Relaxed crystal structures

FeCoSi (Pnma), relaxed in r2SCAN:
{"group": "Pnma", "cell": {"a": 5.883, "b": 3.453, "c": 6.748}, "sites": [["Fe", "4c", 0.0259, 0.25, 0.1704], ["Co", "4c", 0.1459, 0.25, 0.5633], ["Si", "4c", 0.27, 0.25, 0.8717]]}
